Relaxed structures from a DFT study of an O vacancy near the interface of Al2O3 on cation-terminated In0.5Ga0.5As(001)

They can include metastable forms and reference structures, such as a clean host or a free molecule. Learned potentials proposed many of the starting structures, and made any amorphous part.

A periodic cell (Al58As48Ga28H2In28O97, charge -2), relaxed in r2SCAN:
261
Lattice="11.849 0 0 0 11.7451 0 0.4268 0.5867 31.418" pbc="T T T"
In 0.441 0.172 0.008
O 7.93 10.664 0.124
Ga 2.673 3.413 0.331
In 6.425 5.712 0.277
In 6.17 0.135 0.416
In 11.348 6.612 0.35
Ga 2.91 9.221 0.903
Ga 8.96 9.318 0.911
As 7.506 2.036 1.591
As 9.987 4.785 1.604
As 4.167 4.985 1.654
As 1.606 1.742 1.838
As 1.445 7.591 1.886
As 7.387 7.71 1.862
As 10.504 10.9 1.879
As 4.395 10.761 1.998
In 11.747 3.334 2.994
In 5.755 3.382 3.037
Ga 8.919 0.548 3.126
Ga 8.787 6.244 3.23
Ga 2.905 6.196 3.318
In 11.843 9.254 3.344
Ga 2.943 0.457 3.393
In 5.933 9.175 3.4
As 10.223 1.965 4.686
As 1.491 4.711 4.685
As 7.42 4.739 4.664
As 10.208 7.71 4.711
As 7.586 10.75 4.684
As 4.354 1.927 4.756
As 4.243 7.728 4.78
As 1.633 10.654 4.821
In 11.807 0.436 6.124
Ga 8.829 3.354 6.147
Ga 8.884 9.221 6.141
In 5.957 0.411 6.161
Ga 2.912 3.323 6.167
In 5.901 6.241 6.154
In 11.825 6.247 6.152
Ga 2.961 9.191 6.268
As 4.304 4.775 7.645
As 10.226 4.784 7.644
As 7.517 7.73 7.625
As 10.256 10.668 7.631
As 1.583 1.842 7.657
As 7.538 1.858 7.677
As 1.579 7.694 7.677
As 4.363 10.676 7.67
Ga 2.971 0.378 9.099
Ga 8.907 0.369 9.103
In 5.924 3.328 9.106
In 11.834 3.313 9.103
Ga 2.966 6.229 9.101
Ga 8.889 6.263 9.081
In 5.936 9.177 9.117
In 11.831 9.186 9.1
As 4.348 1.834 10.581
As 10.283 1.81 10.6
As 1.598 4.782 10.579
As 7.553 4.791 10.58
As 4.358 7.66 10.582
As 10.275 7.68 10.59
As 1.603 10.639 10.568
As 7.564 10.622 10.587
In 5.998 0.391 12.024
Ga 2.975 3.312 11.999
Ga 8.934 3.317 12.017
Ga 2.953 9.121 11.972
Ga 8.91 9.127 12.038
In 11.88 0.34 12.08
In 5.986 6.239 12.086
In 11.881 6.232 12.086
As 4.361 10.574 13.36
As 1.622 1.885 13.495
As 7.596 1.88 13.503
As 4.37 4.726 13.497
As 10.276 10.555 13.517
As 10.323 4.712 13.561
As 1.631 7.711 13.563
As 7.62 7.657 13.595
Ga 3.045 0.334 14.748
Ga 8.967 0.367 14.902
Ga 3.022 6.186 14.941
In 5.959 9.212 14.895
In 5.936 3.261 15.004
In 11.913 3.288 15.107
Ga 8.988 6.128 15.076
In 11.777 9.054 15.071
As 1.6 10.744 16.214
As 4.507 1.502 16.32
As 7.465 10.801 16.321
As 4.493 7.615 16.377
As 10.375 1.639 16.502
As 7.623 4.585 16.533
As 1.772 4.75 16.503
As 10.382 7.473 16.692
Ga 2.899 9.095 17.404
Ga 8.768 9.141 17.502
Ga 3.096 2.937 17.618
In 6.401 6.488 17.798
In 0.43 0.518 18.021
Ga 8.89 2.874 18.002
O 1.554 8.02 18.162
In 6.119 0.42 18.276
In 0.508 6.21 18.329
O 7.39 8.192 18.393
O 1.666 2.131 18.578
O 7.92 1.498 18.904
O 4.381 3.333 18.932
H 9.641 3.78 19.015
O 2.85 10.036 19.098
O 8.798 10.166 19.137
O 3.449 6.023 19.515
O 4.374 0.695 19.572
Al 1.414 8.992 19.609
O 5.77 10.243 19.7
O 0.812 4.617 19.767
Al 4.65 4.829 19.787
O 6.135 5.828 19.791
Al 7.268 9.306 19.783
O 11.556 9.314 19.853
O 11.739 11.738 19.951
Al 1.225 2.947 20.074
Al 10.261 10.624 20.135
Al 4.095 10.784 20.149
O 11.854 6.935 20.473
Al 4.446 2.234 20.56
Al 8.103 1.442 20.724
O 11.535 2.48 20.792
O 6.354 2.168 20.857
Al 3.187 6.804 21.008
O 2.34 8.304 20.954
O 9.662 0.461 21.102
O 2.679 2.916 21.09
O 7.273 8.189 21.197
Al 0.552 5.495 21.255
Al 11.077 8.317 21.348
O 4.843 3.996 21.362
Al 6.281 6.69 21.372
O 9.655 9.521 21.425
O 8.651 3.063 21.477
Al 11.502 0.83 21.643
O 3.269 10.586 21.808
Al 10.377 3.26 21.932
Al 6.787 3.645 21.884
O 7.428 11.865 21.86
O 2.214 5.643 21.992
O 4.639 6.914 21.999
O 4.396 1.154 22.128
O 11.055 4.878 22.228
O 7.024 5.391 22.332
O 1.342 0.893 22.361
Al 3.153 4.058 22.448
O 9.98 7.353 22.475
Al 8.569 8.507 22.501
O 0.417 9.007 22.525
Al 2.232 9.216 22.492
Al 6.075 1.027 22.568
Al 9.063 11.417 22.782
Al 2.966 12.087 22.798
O 10.948 11.379 23.011
O 11.102 2.256 23.208
O 6.606 2.632 23.315
Al 10.382 5.99 23.501
O 1.682 3.716 23.602
O 4.248 4.722 23.694
O 2.945 8.055 23.651
O 8.606 9.904 23.675
Al 1.144 2.019 23.777
Al 3.872 6.52 23.832
O 7.679 7.607 23.814
Al 11.876 10.167 23.832
O 8.928 1.107 23.893
Al 7.421 5.896 24.017
O 1.856 10.28 24.085
O 9.065 5.077 24.197
O 2.904 1.278 24.32
O 6.275 12.124 24.309
O 11.845 6.3 24.462
Al 7.422 1.709 24.553
Al 1.269 5.045 24.77
O 5.326 6.744 24.787
Al 10.403 1.595 24.873
Al 2.464 8.932 25.128
Al 8.23 8.853 25.102
O 12.186 1.341 25.177
O 6.905 4.741 25.231
O 11.069 9.454 25.215
Al 5.133 4.677 25.268
O 2.721 5.877 25.281
O 6.41 9.452 25.372
O 9.534 7.461 25.558
Al 8.647 4.059 25.705
Al 11.474 7.693 25.746
O 10.35 3.272 25.757
Al 6.164 11.15 25.797
Al 3.813 1.441 25.853
O 4.737 3.01 25.939
O 7.929 2.443 26.002
Al 5.45 8.09 25.952
O 1.309 8.244 26.233
O 3.785 8.695 26.241
O 9.831 12.138 26.205
O 1.128 4.217 26.326
O 4.662 11.745 26.451
O 8.642 9.616 26.684
Al 10.339 10.416 26.682
Al 0.859 0.927 26.783
O 4.647 5.319 26.958
O 12.2 11.046 26.977
O 2.499 1.421 27.068
Al 11.51 3.554 27.107
Al 2.714 5.028 27.066
O 11.213 6.506 27.102
Al 9.447 6.593 27.097
O 6.636 7.425 27.128
O 7.046 11.956 27.143
O 8.826 4.97 27.234
Al 8.564 1.176 27.323
Al 2.673 8.005 27.632
Al 4.992 3.601 27.743
O 11.663 1.929 27.797
O 1.971 6.366 28.012
Al 7.655 8.795 28.055
O 3.234 3.725 28.194
Al 5.702 6.286 28.229
O 10.872 9.348 28.164
Al 5.515 11.973 28.322
O 5.029 1.991 28.405
O 8.875 2.558 28.409
O 4.226 7.501 28.436
O 6.051 9.69 28.419
O 6.406 4.552 28.51
Al 12.16 6.112 28.528
O 8.902 7.415 28.492
Al 0.463 10.258 28.529
Al 3.207 1.861 28.711
Al 8.17 4.098 28.714
O 11.817 4.38 28.697
O 2.049 9.424 28.694
O 9.372 11.951 28.767
O 3.806 11.798 29.069
Al 10.781 1.207 29.205
Al 10.016 8.447 29.481
Al 5.215 8.546 29.47
O 8.466 9.493 29.502
O 11.928 11.571 29.63
O 11.474 7.158 29.716
O 6.223 7.13 29.814
Al 3.049 10.449 29.785
Al 8.176 11.163 29.793
O 6.609 11.997 29.792
O 1.937 2.075 29.904
Al 0.726 3.396 30.037
O 11.26 2.275 30.538
O 4.194 9.358 30.629
H 4.232 3.398 30.845
O 1.495 4.618 31.039
O 10.402 8.809 31.212
Ga 8.726 4.42 31.27
O 2.186 10.835 31.259

A periodic cell (Al58As48Ga28H2In28O97, charge -2), relaxed in r2SCAN:
261
Lattice="11.849 0 0 0 11.7451 0 0.4268 0.5867 31.418" pbc="T T T"
In 0.581 0.102 0.131
O 7.943 10.645 0.17
Ga 2.794 3.391 0.348
In 11.323 6.663 0.351
In 6.162 0.092 0.5
Ga 2.96 9.128 0.92
Ga 8.957 9.274 0.945
Ga 10.075 2.188 0.971
As 4.423 4.939 1.505
As 7.578 1.884 1.709
As 10.149 4.804 1.716
As 7.463 7.476 1.714
As 1.763 1.702 1.881
As 1.532 7.466 1.863
As 10.546 10.816 1.935
As 4.45 10.629 2.041
In 5.838 3.345 3.046
In 11.854 3.268 3.065
Ga 3.077 6.056 3.221
Ga 8.916 0.397 3.261
Ga 8.883 6.215 3.262
In 6.019 8.951 3.299
In 0.085 9.129 3.338
Ga 3.058 0.366 3.432
As 10.294 1.866 4.725
As 1.66 4.624 4.683
As 7.516 4.676 4.678
As 7.616 10.533 4.702
As 4.465 1.857 4.776
As 4.316 7.611 4.758
As 10.293 7.647 4.764
As 1.696 10.573 4.819
In 0.089 6.144 6.128
In 6.035 0.287 6.152
In 11.881 0.348 6.152
Ga 3.02 3.24 6.198
Ga 8.91 3.274 6.165
In 5.978 6.154 6.161
Ga 3.033 9.102 6.244
Ga 8.961 9.121 6.204
As 10.309 4.716 7.643
As 1.655 1.769 7.67
As 7.599 1.766 7.669
As 4.383 4.708 7.672
As 1.65 7.619 7.671
As 7.573 7.642 7.656
As 4.416 10.593 7.668
As 10.316 10.603 7.664
Ga 3.028 0.301 9.103
Ga 8.964 0.308 9.12
In 5.989 3.235 9.107
In 11.893 3.236 9.108
Ga 3.026 6.165 9.108
Ga 8.958 6.184 9.087
In 5.986 9.106 9.124
In 11.893 9.102 9.099
As 4.39 1.77 10.588
As 10.327 1.757 10.617
As 1.644 4.725 10.581
As 7.604 4.719 10.577
As 4.4 7.604 10.596
As 10.321 7.618 10.599
As 1.645 10.574 10.569
As 7.603 10.565 10.592
In 6.036 0.333 12.028
Ga 3.014 3.257 11.998
Ga 8.973 3.264 12.026
Ga 2.988 9.067 11.978
Ga 8.946 9.071 12.035
In 11.922 0.278 12.079
In 6.03 6.172 12.076
In 11.923 6.172 12.088
As 4.384 10.532 13.365
As 1.645 1.844 13.494
As 7.618 1.837 13.507
As 4.399 4.681 13.498
As 10.299 10.511 13.515
As 10.348 4.672 13.567
As 7.643 7.609 13.591
As 1.654 7.668 13.568
Ga 3.064 0.297 14.743
Ga 8.981 0.321 14.893
Ga 3.041 6.144 14.936
In 5.975 9.161 14.889
In 5.954 3.217 15.007
In 11.925 3.241 15.105
Ga 9.006 6.092 15.071
In 11.791 9.011 15.067
As 1.601 10.721 16.202
As 4.492 1.487 16.331
As 7.455 10.782 16.306
As 4.495 7.584 16.381
As 10.364 1.607 16.501
As 7.634 4.559 16.532
As 1.766 4.729 16.496
As 10.373 7.455 16.692
Ga 2.898 9.076 17.394
Ga 8.754 9.131 17.49
Ga 3.072 2.929 17.622
In 6.41 6.464 17.788
In 0.425 0.503 18.003
Ga 8.878 2.852 17.999
O 1.534 8.018 18.144
In 6.094 0.414 18.264
In 0.49 6.205 18.306
O 7.382 8.178 18.391
O 1.629 2.133 18.582
O 7.867 1.511 18.915
O 4.351 3.343 18.934
H 9.643 3.733 19.023
O 2.824 10.045 19.078
O 8.757 10.184 19.115
O 3.386 6.028 19.499
O 4.352 0.713 19.589
Al 1.373 9.007 19.575
O 5.738 10.256 19.676
O 0.744 4.627 19.764
Al 4.599 4.849 19.778
O 6.09 5.84 19.784
Al 7.235 9.312 19.758
O 11.519 9.341 19.82
O 11.69 11.765 19.94
Al 1.174 2.962 20.069
Al 10.213 10.648 20.112
Al 4.06 10.8 20.134
O 11.81 6.961 20.458
Al 4.406 2.257 20.564
Al 8.046 1.484 20.732
O 11.492 2.505 20.823
O 6.307 2.217 20.881
O 2.29 8.33 20.93
Al 3.121 6.821 20.984
O 9.608 0.496 21.093
O 2.63 2.934 21.078
Al 0.482 5.517 21.246
O 7.222 8.218 21.19
Al 11.033 8.344 21.322
O 4.781 4.031 21.364
Al 6.225 6.721 21.353
O 9.617 9.542 21.392
O 8.601 3.101 21.493
Al 11.461 0.84 21.611
O 3.218 10.627 21.786
Al 6.743 3.696 21.899
O 7.381 11.929 21.895
Al 10.326 3.289 21.951
O 2.15 5.667 21.979
O 4.576 6.931 21.966
O 4.344 1.201 22.155
O 10.984 4.917 22.231
O 1.282 0.932 22.367
Al 3.097 4.083 22.427
O 6.955 5.445 22.351
O 9.93 7.393 22.456
Al 8.529 8.553 22.484
O 0.368 9.046 22.503
Al 2.185 9.253 22.457
Al 6.024 1.086 22.598
Al 9.021 11.487 22.787
Al 2.907 12.116 22.801
O 10.906 11.429 22.989
O 11.04 2.336 23.265
O 6.562 2.693 23.341
Al 10.295 6.036 23.494
O 1.631 3.747 23.585
O 2.912 8.102 23.61
O 4.188 4.744 23.689
O 8.59 9.962 23.651
Al 1.066 2.06 23.777
Al 3.827 6.555 23.803
O 7.655 7.682 23.819
Al 11.832 10.213 23.803
O 8.891 1.149 23.933
Al 7.267 5.996 24.051
O 1.813 10.324 24.056
O 8.967 5.169 24.231
O 2.835 1.285 24.338
O 6.227 12.198 24.349
O 11.77 6.353 24.443
Al 7.386 1.769 24.575
Al 1.205 5.104 24.715
O 5.333 6.823 24.678
Al 10.339 1.682 24.928
Al 8.207 8.933 25.085
Al 2.422 8.966 25.084
O 12.125 1.418 25.209
Al 5.062 4.61 25.235
O 6.814 4.775 25.242
O 2.64 5.961 25.21
O 11.037 9.54 25.212
O 6.39 9.544 25.34
O 9.508 7.553 25.558
Al 8.571 4.147 25.712
Al 11.425 7.752 25.725
O 10.286 3.364 25.825
Al 5.428 8.168 25.85
Al 6.145 11.219 25.836
Al 3.755 1.422 25.86
O 4.666 2.993 25.941
O 7.896 2.517 26.018
O 1.264 8.308 26.208
O 3.754 8.724 26.185
O 9.78 0.5 26.289
O 1.084 4.275 26.283
O 4.624 11.759 26.485
O 8.606 9.702 26.668
Al 10.304 10.496 26.678
Al 0.813 0.991 26.796
O 4.519 5.351 26.855
Al 2.639 5.081 27.016
O 6.581 7.49 27.04
O 12.148 11.124 27.016
O 2.458 1.427 27.091
Al 11.501 3.627 27.116
O 11.161 6.541 27.081
Al 9.397 6.67 27.08
O 8.692 5.082 27.241
O 7.013 12.036 27.192
Al 8.488 1.317 27.414
Al 2.636 8.061 27.587
Al 4.853 3.627 27.725
O 11.634 2.002 27.839
O 1.928 6.428 27.967
Al 7.614 8.874 28.035
Al 5.584 6.375 28.115
O 3.118 3.762 28.178
O 10.844 9.418 28.158
O 4.963 2.03 28.417
O 4.174 7.558 28.402
O 6.011 9.754 28.392
Al 5.497 12.007 28.373
O 8.533 2.718 28.534
O 6.188 4.651 28.454
Al 12.127 6.183 28.503
O 8.862 7.498 28.474
Al 0.447 10.3 28.546
Al 3.165 1.848 28.735
Al 7.9 4.276 28.661
O 11.842 4.444 28.701
O 2.029 9.464 28.677
O 9.354 12.14 28.867
O 3.781 11.815 29.114
Al 10.868 1.199 29.257
Al 5.211 8.576 29.433
Al 9.991 8.514 29.463
O 8.458 9.59 29.456
O 6.239 7.176 29.671
O 11.441 7.203 29.7
O 11.955 11.596 29.705
Al 3.053 10.433 29.799
Al 8.18 11.241 29.844
O 6.586 12.022 29.847
O 1.859 2.031 29.895
Al 0.804 3.459 30.01
O 11.185 2.435 30.519
O 4.208 9.347 30.614
H 4.216 3.274 30.768
O 1.592 4.585 31.071
In 7.314 5.999 31.125
O 10.42 8.873 31.17
O 2.203 10.747 31.293

A periodic cell (Al58As48Ga28H2In28O97, charge -1, net moment 1 μB), relaxed in r2SCAN:
261
Lattice="11.849 0 0 0 11.7451 0 0.4268 0.5867 31.418" pbc="T T T"
In 0.565 0.103 0.131
O 7.926 10.614 0.163
Ga 2.779 3.4 0.344
In 11.397 6.648 0.301
In 6.143 0.037 0.485
Ga 9.809 2.452 0.799
Ga 2.958 9.133 0.906
Ga 8.959 9.251 0.928
As 4.428 4.938 1.483
As 10.274 4.766 1.731
As 7.476 7.444 1.699
As 7.578 1.798 1.75
As 1.745 1.703 1.869
As 1.539 7.469 1.867
As 10.545 10.801 1.912
As 4.451 10.612 2.058
In 5.852 3.378 3.047
In 0.08 3.251 3.159
Ga 3.098 6.053 3.212
Ga 8.969 0.348 3.285
Ga 8.858 6.157 3.252
In 6.046 8.93 3.301
In 0.087 9.136 3.339
Ga 3.041 0.363 3.429
As 4.482 1.842 4.744
As 10.312 1.846 4.73
As 1.7 4.645 4.709
As 7.525 4.652 4.693
As 10.3 7.608 4.72
As 7.63 10.519 4.699
As 4.331 7.601 4.751
As 1.702 10.562 4.82
In 6.043 0.277 6.149
In 0.093 6.147 6.142
In 11.896 0.329 6.173
Ga 3.054 3.223 6.2
Ga 8.926 3.249 6.181
In 5.984 6.149 6.173
Ga 3.046 9.091 6.245
Ga 8.974 9.087 6.187
As 10.322 4.702 7.64
As 7.607 1.749 7.666
As 1.675 1.762 7.663
As 4.402 4.691 7.674
As 1.663 7.614 7.67
As 7.587 7.63 7.65
As 4.428 10.581 7.66
As 10.324 10.571 7.652
Ga 3.042 0.289 9.105
Ga 8.973 0.284 9.117
In 6.006 3.223 9.12
In 11.911 3.226 9.113
Ga 3.037 6.152 9.11
Ga 8.969 6.17 9.091
In 5.999 9.097 9.125
In 11.906 9.092 9.11
As 10.338 1.74 10.603
As 4.401 1.758 10.585
As 1.654 4.717 10.579
As 7.616 4.711 10.577
As 4.411 7.593 10.589
As 10.331 7.605 10.595
As 1.657 10.568 10.567
As 7.611 10.555 10.59
In 6.045 0.321 12.034
Ga 3.024 3.247 12
Ga 8.985 3.25 12.024
Ga 2.998 9.057 11.977
Ga 8.955 9.059 12.036
In 11.931 0.27 12.082
In 6.039 6.163 12.081
In 11.931 6.161 12.094
As 4.391 10.521 13.363
As 1.652 1.838 13.492
As 7.625 1.83 13.503
As 4.406 4.672 13.496
As 10.307 10.501 13.51
As 10.355 4.66 13.563
As 7.649 7.603 13.589
As 1.662 7.662 13.563
Ga 3.071 0.289 14.743
Ga 8.987 0.311 14.891
Ga 3.048 6.138 14.935
In 5.982 9.154 14.894
In 5.962 3.211 15.01
In 11.93 3.233 15.11
Ga 9.013 6.083 15.07
In 11.798 9.005 15.069
As 1.608 10.716 16.199
As 4.495 1.482 16.331
As 7.458 10.779 16.305
As 4.498 7.577 16.38
As 10.367 1.597 16.499
As 7.641 4.554 16.531
As 1.77 4.725 16.493
As 10.378 7.449 16.689
Ga 2.903 9.073 17.396
Ga 8.758 9.128 17.489
Ga 3.073 2.924 17.622
In 6.416 6.459 17.787
In 0.432 0.498 18.003
Ga 8.881 2.841 18
O 1.533 8.018 18.141
In 6.092 0.41 18.268
In 0.497 6.203 18.304
O 7.383 8.176 18.387
O 1.628 2.133 18.58
O 7.862 1.51 18.918
O 4.349 3.343 18.934
H 9.65 3.722 19.021
O 2.824 10.044 19.078
O 8.756 10.184 19.112
O 3.378 6.027 19.498
O 4.35 0.715 19.592
Al 1.37 9.007 19.573
O 5.738 10.26 19.671
O 0.739 4.628 19.761
Al 4.594 4.85 19.776
O 6.084 5.842 19.782
Al 7.234 9.312 19.753
O 11.516 9.344 19.818
O 11.687 11.767 19.939
Al 1.171 2.963 20.067
Al 10.21 10.651 20.11
Al 4.057 10.801 20.134
O 11.81 6.965 20.458
Al 4.402 2.259 20.566
Al 8.041 1.487 20.736
O 11.491 2.507 20.827
O 6.302 2.219 20.887
O 2.287 8.332 20.93
Al 3.116 6.822 20.982
O 9.605 0.5 21.096
O 2.625 2.935 21.077
Al 0.48 5.52 21.243
O 7.219 8.222 21.188
Al 6.221 6.725 21.349
Al 11.031 8.348 21.32
O 4.776 4.035 21.365
O 9.615 9.549 21.394
O 8.597 3.105 21.497
Al 11.46 0.84 21.608
O 3.216 10.629 21.787
Al 6.74 3.701 21.901
O 7.377 11.936 21.906
Al 10.324 3.291 21.951
O 2.147 5.668 21.981
O 4.571 6.933 21.966
O 4.337 1.208 22.162
O 10.982 4.919 22.229
O 1.278 0.934 22.374
Al 3.095 4.084 22.424
O 6.949 5.451 22.35
O 9.925 7.398 22.454
Al 8.525 8.56 22.482
O 0.364 9.053 22.504
Al 2.182 9.256 22.454
Al 6.017 1.095 22.601
Al 9.017 11.496 22.789
Al 2.903 12.116 22.806
O 10.901 11.441 22.998
O 11.036 2.344 23.272
O 6.556 2.702 23.347
Al 10.293 6.04 23.485
O 1.631 3.748 23.59
O 2.906 8.103 23.611
O 4.184 4.747 23.69
O 8.588 9.97 23.653
Al 1.06 2.064 23.781
Al 3.827 6.558 23.795
O 7.648 7.693 23.821
Al 11.83 10.221 23.801
O 8.883 1.155 23.943
Al 7.259 6.006 24.047
O 1.812 10.329 24.056
O 8.963 5.181 24.228
O 2.829 1.28 24.348
O 6.213 0.464 24.361
O 11.768 6.36 24.438
Al 7.377 1.776 24.582
Al 1.201 5.108 24.711
O 5.329 6.829 24.679
Al 10.336 1.687 24.924
Al 8.205 8.944 25.083
Al 2.42 8.971 25.081
O 12.121 1.436 25.223
Al 5.058 4.612 25.231
O 6.81 4.781 25.238
O 2.638 5.96 25.216
O 11.041 9.553 25.218
O 6.389 9.555 25.351
O 9.506 7.568 25.551
Al 8.565 4.152 25.695
Al 11.424 7.761 25.712
O 10.274 3.367 25.824
Al 5.425 8.175 25.846
Al 6.14 11.229 25.846
Al 3.744 1.428 25.867
O 7.882 2.526 26.03
O 4.654 3.001 25.95
O 1.263 8.315 26.209
O 3.752 8.735 26.186
O 9.778 0.509 26.298
O 1.072 4.286 26.286
O 4.625 11.777 26.514
O 8.608 9.707 26.674
Al 10.305 10.503 26.68
Al 0.801 1.008 26.81
O 4.519 5.356 26.859
Al 2.634 5.093 27.005
O 6.577 7.493 27.043
O 12.138 11.141 27.035
O 2.449 1.44 27.105
Al 11.486 3.635 27.111
O 11.155 6.547 27.067
Al 9.392 6.677 27.065
O 8.69 5.087 27.226
O 7.009 12.047 27.204
Al 8.488 1.324 27.411
Al 2.63 8.075 27.583
Al 4.841 3.641 27.726
O 11.62 2.02 27.862
O 1.93 6.437 27.964
Al 7.616 8.871 28.03
Al 5.576 6.38 28.109
O 3.105 3.779 28.187
O 10.843 9.428 28.172
O 4.953 2.054 28.437
O 4.168 7.569 28.403
O 6.023 9.75 28.404
Al 5.481 12.039 28.366
O 8.569 2.725 28.546
O 6.191 4.655 28.457
Al 12.127 6.188 28.474
O 8.862 7.489 28.471
Al 7.901 4.273 28.626
Al 0.435 10.323 28.563
Al 3.148 1.875 28.746
O 11.825 4.456 28.702
O 2.02 9.481 28.684
O 9.339 12.143 28.877
O 3.77 11.843 29.132
Al 10.833 1.229 29.27
Al 5.209 8.578 29.432
Al 9.992 8.504 29.459
O 8.461 9.575 29.463
O 6.225 7.169 29.677
O 11.447 7.195 29.684
O 11.925 11.626 29.725
Al 3.051 10.447 29.795
Al 8.166 11.226 29.83
O 6.578 12.025 29.843
O 1.821 2.052 29.903
Al 0.792 3.492 30.01
O 11.13 2.49 30.561
O 4.207 9.36 30.611
H 4.184 3.261 30.766
O 1.577 4.614 31.077
In 7.306 5.998 31.101
O 10.431 8.834 31.177
O 2.198 10.756 31.293
